Relaxed structures from a DFT study of interstitial C at the 90° Shockley partial in Si (Fd-3m)

They can include metastable forms and reference structures, such as a clean host or a free molecule. Learned potentials proposed many of the starting structures, and made any amorphous part.

The defect in the dipole's cell (CSi576, charge -2), relaxed in r2SCAN:
577
Lattice="18.8433 -18.9121 -0.0004 21.0148 18.9121 -0.0003 0 0 15.3992" pbc="T T T"
Si 16.451 -12.994 0.032
Si 23.085 -12.992 0.044
Si 18.666 -12.207 0.033
Si 25.257 -12.157 0.042
Si 11.928 -9.849 0.027
Si 18.635 -9.846 -0.001
Si 25.226 -9.823 0
Si 7.475 -6.661 0.044
Si 9.704 -5.79 0.043
Si 30.712 5.8 0.047
Si 32.946 6.666 0.038
Si 26.255 9.052 0.01
Si 28.496 9.851 0.028
Si 21.751 12.21 0.02
Si 17.326 13.014 0.007
Si 23.968 12.994 0.037
Si 17.219 15.367 0.035
Si 21.011 -16.153 0.081
Si 16.547 -15.356 0.063
Si 9.695 -3.373 0.064
Si 5.067 -2.751 0.092
Si 31.75 -2.828 0.054
Si 37.878 -0.391 0.094
Si 2.493 0.403 0.147
Si 35.58 0.385 0.081
Si 35.347 2.757 0.063
Si 8.649 2.899 0.129
Si 30.722 3.396 0.065
Si 4.343 3.568 0.092
Si 23.87 15.355 0.068
Si 19.399 16.167 0.051
Si 4.746 -0.393 0.236
Si 9.094 0.62 0.528
Si 31.274 -0.568 0.562
Si 11.359 0.631 1.429
Si 29.06 -0.601 1.61
Si 15.739 -0.395 1.713
Si 13.145 -3.473 1.83
Si 28.644 -2.895 1.842
Si 15.445 -2.74 1.834
Si 22.411 -0.385 1.829
Si 18 0.394 1.793
Si 24.673 0.398 1.822
Si 18.286 2.743 1.833
Si 11.776 2.913 1.79
Si 13.99 3.6 1.813
Si 15.296 -9.837 1.925
Si 21.949 -9.843 1.925
Si 28.521 -9.79 1.879
Si 17.526 -9.053 1.919
Si 24.143 -9.035 1.921
Si 30.734 -6.774 1.878
Si 17.559 -6.69 1.885
Si 24.164 -6.692 1.89
Si 32.914 -5.964 1.922
Si 13.082 -5.853 1.881
Si 19.791 -5.899 1.885
Si 26.368 -5.92 1.874
Si 26.43 -3.582 1.855
Si 32.849 -3.632 1.948
Si 19.9 -3.54 1.856
Si 22.136 -2.736 1.862
Si 24.977 2.746 1.871
Si 20.523 3.548 1.859
Si 27.281 3.481 1.892
Si 14.053 5.938 1.851
Si 20.632 5.908 1.88
Si 27.339 5.86 1.917
Si 16.257 6.714 1.861
Si 22.868 6.696 1.898
Si 9.688 6.805 1.869
Si 16.275 9.061 1.881
Si 22.899 9.06 1.92
Si 11.904 9.821 1.877
Si 25.132 9.842 1.938
Si 18.475 9.857 1.904
Si 18.434 12.211 1.926
Si 20.634 13.005 1.943
Si 17.701 -16.141 1.987
Si 19.896 -15.35 1.998
Si 13.095 -13.013 1.964
Si 19.79 -12.993 1.961
Si 15.321 -12.207 1.954
Si 21.986 -12.197 1.962
Si 10.813 -9.024 1.954
Si 10.825 -6.62 1.958
Si 6.317 -5.889 1.973
Si 6.245 -3.516 2.006
Si 34.986 -2.752 1.979
Si 8.465 -2.65 2.023
Si 1.412 -0.399 2.047
Si 39.019 0.409 1.998
Si 31.966 2.669 2.01
Si 5.441 2.769 2.028
Si 34.186 3.529 1.986
Si 7.569 3.663 2.04
Si 7.51 5.995 1.973
Si 29.596 6.636 1.962
Si 29.608 9.037 1.959
Si 25.106 12.214 1.96
Si 20.529 15.361 1.969
Si 22.729 16.151 1.992
Si 34.648 -0.397 2.1
Si 5.811 0.422 2.189
Si 32.384 0.337 2.338
Si 8.088 -0.311 2.384
Si 12.368 -0.303 3.426
Si 14.66 0.407 3.607
Si 12.02 -2.645 3.745
Si 19.087 -0.398 3.725
Si 25.801 -0.389 3.716
Si 28.131 0.28 3.672
Si 14.996 2.751 3.73
Si 10.773 3.761 3.74
Si 18.644 -9.836 3.848
Si 14.17 -9.045 3.846
Si 20.858 -9.043 3.845
Si 27.425 -9.037 3.808
Si 14.197 -6.665 3.81
Si 20.89 -6.684 3.814
Si 27.429 -6.715 3.802
Si 29.646 -6.028 3.799
Si 16.451 -5.9 3.804
Si 23.104 -5.88 3.813
Si 29.656 -3.72 3.788
Si 16.55 -3.537 3.765
Si 23.214 -3.523 3.788
Si 18.811 -2.749 3.775
Si 25.438 -2.731 3.781
Si 21.349 0.404 3.758
Si 28.416 2.646 3.806
Si 21.615 2.757 3.783
Si 17.218 3.541 3.755
Si 23.88 3.538 3.801
Si 17.324 5.898 3.781
Si 23.975 5.903 3.823
Si 10.78 6.066 3.781
Si 12.998 6.747 3.78
Si 19.539 6.7 3.804
Si 26.231 6.667 3.845
Si 13.001 9.068 3.8
Si 19.57 9.059 3.827
Si 15.201 9.838 3.815
Si 21.786 9.851 3.844
Si 15.169 12.17 3.838
Si 21.011 -16.151 3.931
Si 16.572 -15.341 3.909
Si 16.468 -12.982 3.882
Si 23.087 -12.989 3.893
Si 18.68 -12.196 3.882
Si 25.258 -12.153 3.892
Si 11.932 -9.847 3.876
Si 25.23 -9.818 3.85
Si 7.471 -6.654 3.897
Si 9.702 -5.787 3.894
Si 9.692 -3.372 3.915
Si 31.801 -2.875 3.898
Si 5.066 -2.749 3.941
Si 38.02 -0.386 3.946
Si 35.383 2.768 3.911
Si 30.747 3.388 3.907
Si 4.343 3.569 3.942
Si 30.724 5.8 3.891
Si 32.956 6.667 3.888
Si 26.255 9.05 3.864
Si 28.492 9.861 3.882
Si 21.751 12.212 3.867
Si 17.345 13 3.858
Si 23.967 12.998 3.885
Si 17.251 15.35 3.889
Si 23.87 15.358 3.915
Si 19.429 16.16 3.902
Si 2.483 0.402 3.991
Si 35.801 0.422 3.95
Si 8.647 2.899 3.978
Si 4.739 -0.392 4.082
Si 31.397 -0.59 4.274
Si 9.087 0.619 4.38
Si 11.354 0.629 5.28
Si 29.232 -0.578 5.579
Si 15.738 -0.394 5.556
Si 17.997 0.398 5.63
Si 11.775 2.911 5.639
Si 28.522 -9.791 5.728
Si 30.736 -6.77 5.731
Si 17.562 -6.686 5.733
Si 24.177 -6.678 5.742
Si 13.082 -5.853 5.73
Si 19.795 -5.895 5.733
Si 26.382 -5.896 5.726
Si 26.463 -3.551 5.714
Si 13.145 -3.472 5.678
Si 19.904 -3.536 5.702
Si 28.688 -2.861 5.713
Si 15.444 -2.74 5.681
Si 22.142 -2.733 5.708
Si 22.455 -0.387 5.675
Si 24.74 0.386 5.678
Si 18.284 2.748 5.68
Si 24.993 2.738 5.722
Si 20.522 3.55 5.704
Si 27.299 3.45 5.747
Si 13.989 3.598 5.662
Si 14.053 5.937 5.699
Si 20.63 5.91 5.729
Si 16.262 6.698 5.711
Si 22.865 6.698 5.746
Si 9.687 6.804 5.718
Si 16.286 9.037 5.733
Si 11.904 9.823 5.726
Si 17.707 -16.137 5.843
Si 13.11 -13.007 5.812
Si 19.795 -12.988 5.813
Si 15.332 -12.2 5.803
Si 21.99 -12.192 5.813
Si 15.301 -9.831 5.774
Si 21.954 -9.836 5.775
Si 10.814 -9.025 5.803
Si 17.531 -9.048 5.768
Si 24.15 -9.025 5.771
Si 10.825 -6.621 5.806
Si 32.927 -5.985 5.768
Si 6.314 -5.886 5.826
Si 32.871 -3.661 5.803
Si 35.006 -2.764 5.816
Si 32.005 2.66 5.83
Si 34.208 3.537 5.831
Si 27.349 5.84 5.766
Si 7.509 5.994 5.823
Si 29.601 6.632 5.806
Si 29.608 9.034 5.804
Si 22.896 9.062 5.77
Si 25.129 9.846 5.787
Si 18.48 9.852 5.756
Si 18.444 12.205 5.781
Si 25.102 12.217 5.81
Si 20.642 13.001 5.797
Si 20.541 15.357 5.826
Si 22.737 16.151 5.847
Si 19.901 -15.345 5.851
Si 6.24 -3.513 5.859
Si 8.461 -2.649 5.875
Si 1.44 -0.397 5.919
Si 34.792 -0.398 5.878
Si 39.064 0.417 5.885
Si 5.438 2.769 5.88
Si 7.566 3.662 5.891
Si 32.588 0.348 5.971
Si 5.797 0.42 6.043
Si 8.079 -0.311 6.235
Si 12.371 -0.303 7.276
Si 14.664 0.407 7.455
Si 16.549 -3.537 7.612
Si 23.21 -3.522 7.635
Si 18.81 -2.749 7.62
Si 25.43 -2.721 7.632
Si 12.021 -2.646 7.594
Si 19.079 -0.397 7.558
Si 25.825 -0.381 7.619
Si 28.209 0.261 7.597
Si 21.334 0.405 7.579
Si 14.996 2.751 7.579
Si 21.612 2.757 7.626
Si 17.219 3.542 7.608
Si 23.878 3.539 7.642
Si 10.772 3.759 7.589
Si 17.323 5.899 7.64
Si 10.78 6.064 7.63
Si 12.998 6.744 7.629
Si 13.001 9.065 7.648
Si 16.466 -12.984 7.733
Si 23.086 -12.99 7.744
Si 18.678 -12.198 7.733
Si 25.258 -12.154 7.742
Si 11.933 -9.849 7.724
Si 18.643 -9.838 7.698
Si 25.229 -9.82 7.699
Si 14.171 -9.046 7.695
Si 20.856 -9.044 7.695
Si 27.425 -9.038 7.656
Si 7.472 -6.658 7.746
Si 14.197 -6.666 7.659
Si 20.887 -6.685 7.662
Si 27.43 -6.716 7.65
Si 29.647 -6.023 7.653
Si 16.451 -5.9 7.652
Si 23.101 -5.88 7.662
Si 9.702 -5.789 7.743
Si 29.671 -3.714 7.654
Si 31.811 -2.844 7.706
Si 31.407 -0.529 7.73
Si 28.43 2.638 7.679
Si 30.752 3.381 7.73
Si 30.73 5.792 7.725
Si 23.974 5.904 7.668
Si 19.539 6.7 7.656
Si 26.231 6.666 7.686
Si 32.958 6.666 7.733
Si 26.255 9.049 7.707
Si 19.569 9.059 7.683
Si 15.207 9.816 7.66
Si 21.785 9.851 7.698
Si 28.494 9.854 7.731
Si 15.181 12.14 7.678
Si 21.75 12.212 7.725
Si 17.346 12.997 7.708
Si 23.966 12.998 7.74
Si 17.254 15.349 7.739
Si 21.009 -16.151 7.788
Si 16.567 -15.344 7.764
Si 9.692 -3.372 7.764
Si 5.065 -2.748 7.797
Si 38.013 -0.387 7.813
Si 35.789 0.412 7.82
Si 35.376 2.763 7.766
Si 8.646 2.897 7.828
Si 4.341 3.568 7.795
Si 23.868 15.358 7.774
Si 19.43 16.16 7.754
Si 4.737 -0.392 7.948
Si 2.482 0.402 7.871
Si 9.088 0.619 8.228
Si 11.356 0.63 9.129
Si 15.742 -0.395 9.404
Si 13.146 -3.474 9.527
Si 19.896 -3.54 9.55
Si 15.446 -2.741 9.53
Si 22.385 -0.383 9.512
Si 18.003 0.395 9.477
Si 24.634 0.398 9.491
Si 18.286 2.745 9.53
Si 11.775 2.912 9.489
Si 13.99 3.598 9.511
Si 14.053 5.937 9.55
Si 15.297 -9.835 9.624
Si 21.943 -9.85 9.625
Si 28.519 -9.796 9.576
Si 17.527 -9.052 9.618
Si 24.136 -9.044 9.62
Si 30.732 -6.781 9.579
Si 17.558 -6.69 9.583
Si 24.152 -6.704 9.591
Si 32.93 -6.016 9.592
Si 13.082 -5.855 9.579
Si 19.789 -5.9 9.582
Si 26.353 -5.936 9.574
Si 32.875 -3.704 9.585
Si 26.403 -3.605 9.557
Si 28.61 -2.936 9.576
Si 22.129 -2.736 9.554
Si 29.08 -0.655 9.631
Si 32.472 0.361 9.597
Si 24.973 2.741 9.569
Si 20.523 3.547 9.552
Si 27.282 3.467 9.589
Si 27.342 5.848 9.609
Si 20.632 5.908 9.579
Si 16.258 6.709 9.57
Si 22.867 6.696 9.594
Si 9.686 6.801 9.567
Si 16.277 9.054 9.599
Si 22.897 9.06 9.62
Si 11.901 9.816 9.574
Si 25.13 9.843 9.634
Si 18.475 9.856 9.61
Si 18.435 12.211 9.639
Si 17.693 -16.144 9.7
Si 19.89 -15.353 9.705
Si 13.102 -13.01 9.663
Si 19.786 -12.997 9.665
Si 15.325 -12.204 9.653
Si 21.982 -12.203 9.664
Si 10.813 -9.029 9.652
Si 10.825 -6.624 9.655
Si 6.316 -5.889 9.676
Si 6.243 -3.516 9.71
Si 34.986 -2.767 9.656
Si 8.464 -2.649 9.725
Si 34.69 -0.406 9.713
Si 31.976 2.674 9.66
Si 5.439 2.768 9.731
Si 34.189 3.535 9.683
Si 7.567 3.661 9.741
Si 7.508 5.992 9.673
Si 29.604 6.612 9.652
Si 29.611 9.02 9.653
Si 25.104 12.215 9.66
Si 20.634 13.005 9.653
Si 20.529 15.362 9.685
Si 22.728 16.152 9.705
Si 1.407 -0.4 9.79
Si 39.011 0.406 9.773
Si 5.807 0.421 9.898
Si 8.086 -0.311 10.088
Si 31.057 -0.672 11.077
Si 12.375 -0.304 11.124
Si 14.668 0.406 11.304
Si 31.756 -2.888 11.434
Si 12.024 -2.646 11.444
Si 19.068 -0.4 11.417
Si 25.61 -0.415 11.436
Si 27.84 0.294 11.406
Si 21.316 0.407 11.441
Si 14.997 2.751 11.429
Si 10.775 3.762 11.44
Si 18.633 -9.847 11.549
Si 25.22 -9.831 11.549
Si 14.166 -9.051 11.545
Si 20.846 -9.056 11.545
Si 27.415 -9.056 11.505
Si 14.195 -6.67 11.509
Si 20.873 -6.698 11.513
Si 27.411 -6.74 11.498
Si 29.628 -6.063 11.507
Si 16.448 -5.903 11.503
Si 23.084 -5.899 11.512
Si 29.625 -3.767 11.501
Si 16.547 -3.54 11.463
Si 23.178 -3.545 11.488
Si 18.807 -2.752 11.471
Si 25.391 -2.765 11.482
Si 28.372 2.623 11.516
Si 21.606 2.758 11.478
Si 17.22 3.54 11.458
Si 23.87 3.542 11.493
Si 17.324 5.897 11.49
Si 23.973 5.906 11.519
Si 10.781 6.067 11.48
Si 13 6.745 11.479
Si 19.54 6.699 11.506
Si 26.23 6.67 11.534
Si 13 9.065 11.499
Si 19.569 9.059 11.533
Si 21.785 9.85 11.547
Si 15.192 9.854 11.526
Si 21.007 -16.155 11.637
Si 16.541 -15.358 11.616
Si 16.451 -12.995 11.585
Si 23.081 -12.996 11.595
Si 18.666 -12.208 11.584
Si 25.253 -12.162 11.592
Si 11.927 -9.857 11.574
Si 7.475 -6.662 11.594
Si 9.704 -5.79 11.592
Si 9.695 -3.373 11.614
Si 5.065 -2.75 11.647
Si 35.34 2.754 11.624
Si 30.724 3.323 11.597
Si 4.339 3.565 11.645
Si 30.719 5.754 11.578
Si 32.943 6.656 11.583
Si 26.256 9.051 11.557
Si 28.497 9.85 11.578
Si 15.15 12.192 11.552
Si 21.75 12.211 11.574
Si 17.329 13.012 11.563
Si 23.967 12.996 11.589
Si 17.225 15.366 11.594
Si 23.868 15.356 11.623
Si 19.404 16.166 11.611
Si 37.895 -0.391 11.688
Si 2.483 0.4 11.719
Si 35.606 0.386 11.715
Si 8.65 2.898 11.678
Si 4.74 -0.394 11.797
Si 9.096 0.62 12.078
C 30.653 -0.164 12.76
Si 11.362 0.631 12.978
Si 28.953 -0.554 13.254
Si 15.739 -0.395 13.259
Si 17.999 0.395 13.335
Si 11.777 2.913 13.339
Si 28.519 -9.794 13.428
Si 30.728 -6.788 13.428
Si 17.555 -6.692 13.434
Si 24.15 -6.707 13.441
Si 13.082 -5.855 13.43
Si 19.785 -5.903 13.434
Si 26.351 -5.938 13.422
Si 26.415 -3.607 13.405
Si 13.147 -3.474 13.378
Si 19.889 -3.545 13.404
Si 28.612 -2.88 13.407
Si 15.446 -2.741 13.382
Si 22.119 -2.741 13.41
Si 22.361 -0.387 13.381
Si 24.6 0.402 13.374
Si 18.284 2.744 13.382
Si 24.963 2.744 13.42
Si 20.521 3.548 13.405
Si 27.267 3.481 13.433
Si 13.992 3.599 13.362
Si 14.053 5.938 13.4
Si 20.632 5.907 13.429
Si 16.259 6.709 13.417
Si 22.866 6.697 13.445
Si 9.687 6.802 13.418
Si 16.276 9.055 13.443
Si 11.904 9.811 13.427
Si 17.688 -16.146 13.544
Si 13.091 -13.007 13.513
Si 19.782 -13 13.514
Si 15.315 -12.204 13.503
Si 21.979 -12.205 13.513
Si 21.94 -9.852 13.475
Si 15.294 -9.836 13.475
Si 17.523 -9.054 13.469
Si 10.813 -9.029 13.501
Si 24.134 -9.047 13.471
Si 10.825 -6.624 13.505
Si 6.318 -5.89 13.523
Si 32.876 -5.9 13.456
Si 32.792 -3.54 13.455
Si 34.953 -2.737 13.515
Si 34.175 3.541 13.543
Si 27.337 5.858 13.461
Si 7.51 5.993 13.522
Si 29.602 6.613 13.497
Si 29.611 9.02 13.501
Si 22.898 9.06 13.469
Si 25.131 9.843 13.484
Si 18.473 9.859 13.458
Si 18.431 12.215 13.483
Si 25.106 12.214 13.509
Si 20.632 13.005 13.499
Si 20.524 15.362 13.529
Si 19.886 -15.355 13.552
Si 6.246 -3.517 13.558
Si 8.466 -2.65 13.573
Si 1.399 -0.402 13.626
Si 34.386 -0.424 13.596
Si 38.997 0.404 13.596
Si 31.951 2.688 13.57
Si 5.442 2.768 13.579
Si 7.57 3.662 13.59
Si 22.724 16.149 13.55
Si 5.815 0.421 13.742
Si 8.092 -0.312 13.934
Si 31.975 0.337 13.869
Si 12.374 -0.303 14.976
Si 27.955 0.321 15.197
Si 14.667 0.407 15.158
Si 27.422 -6.725 15.349
Si 29.641 -6.041 15.345
Si 29.633 -3.736 15.324
Si 16.547 -3.539 15.316
Si 23.19 -3.538 15.336
Si 18.807 -2.753 15.326
Si 25.408 -2.755 15.324
Si 12.023 -2.646 15.294
Si 19.066 -0.4 15.276
Si 25.693 -0.408 15.269
Si 21.314 0.408 15.31
Si 14.997 2.751 15.28
Si 21.606 2.758 15.332
Si 17.22 3.54 15.309
Si 23.87 3.544 15.348
Si 10.775 3.762 15.29
Si 17.324 5.897 15.338
Si 10.781 6.067 15.331
Si 13 6.745 15.331
Si 20.848 -9.053 15.395
Si 14.167 -9.047 15.396
Si 27.422 -9.044 15.357
Si 14.195 -6.667 15.36
Si 20.878 -6.695 15.363
Si 16.449 -5.902 15.354
Si 23.089 -5.893 15.362
Si 28.385 2.664 15.359
Si 23.972 5.907 15.37
Si 19.54 6.699 15.355
Si 26.229 6.672 15.388
Si 13 9.065 15.351
Si 19.569 9.058 15.379
Si 21.786 9.849 15.395
Si 15.188 9.865 15.359
Si 15.142 12.208 15.372
